Crystal record: Zn2In2As2SeS (Pm)

This crystal was modelled from CdInAsS (R3m; itself a constructed crystal) by replacing Cd by Zn, then making a 1 + 1 superlattice of S and Se (10-10) planes (on the ordered crystal's own axes).

Method
The geometry is from HSE06 (VASP, 450 eV cutoff) under symmetry constraints. Single-point runs followed with G0W0@HSE06 (VASP).

Computing times, on virtual CPUs of a shared AMD EPYC server
Method | k-points | One run
HSE06 (VASP) | 4×2×2 | not given
r2SCAN (VASP) | 6×4×4 | not given
SCAN (GPAW) | 6×4×4 | 5.4 min on 6 CPUs
HSE03 (VASP) | 3×2×2 | not given
G0W0@HSE06 (VASP) | 3×2×2 | not given
evGW@r2SCAN (VASP) | 3×2×2 | not given
One run is the wall time to compute the 8-atom cell from scratch, at fixed geometry with those k-points, plus any analysis of its bands, orbitals and charges, which differs between methods. Semilocal runs correct the energies, forces and stresses of HSE06 (VASP) for a coarse k-mesh, and a single run's time leaves them out.

The G0W0@HSE06 gap is rough, as its basis and k-mesh aren't fully converged. The formation energy's elemental references include the S8 molecule. The HSE06 k-mesh is coarse, which can put its gap about 0.05 eV off.

Properties
Method | Band gap (eV) | Formation energy (eV/atom) | Volume per atom (Å³)
HSE06 | 0.94 | −0.564 | 25.25
G0W0@HSE06 | 1.13 | n/a | n/a

In HSE06 the valence edge is mainly As p. evGW@r2SCAN tends to overestimate gaps. The self-consistent evGW@r2SCAN in the program VASP gives a band gap of 1.00 eV. Local-orbital LDA in the program GPAW disagrees on the band gap, giving 0.00 eV. PBEsol in the program VASP disagrees on the band gap, giving 0.00 eV.

Stability
At 0 K, the machine-learned potential SevenNet-0 finds no imaginary vibration in a supercell of 16 atoms.

Structure
The crystal is monoclinic (Pm). Its primitive cell in JSON:
{"lattice_angstrom": [[0.0, -4.1645, 0.0], [-6.7258, 0.0, 2.4046], [0.0005, 0.0, -7.2126]], "species": ["Se", "S", "As", "As", "Zn", "Zn", "In", "In"], "fractional": [[0.0, 0.8919, 0.6306], [0.5, 0.8857, 0.1286], [0.0, 0.3659, 0.1224], [0.5, 0.3664, 0.6219], [0.0, 0.0017, 0.0104], [0.5, 0.0031, 0.4905], [0.0, 0.5009, 0.5004], [0.5, 0.5035, 0.0014]]}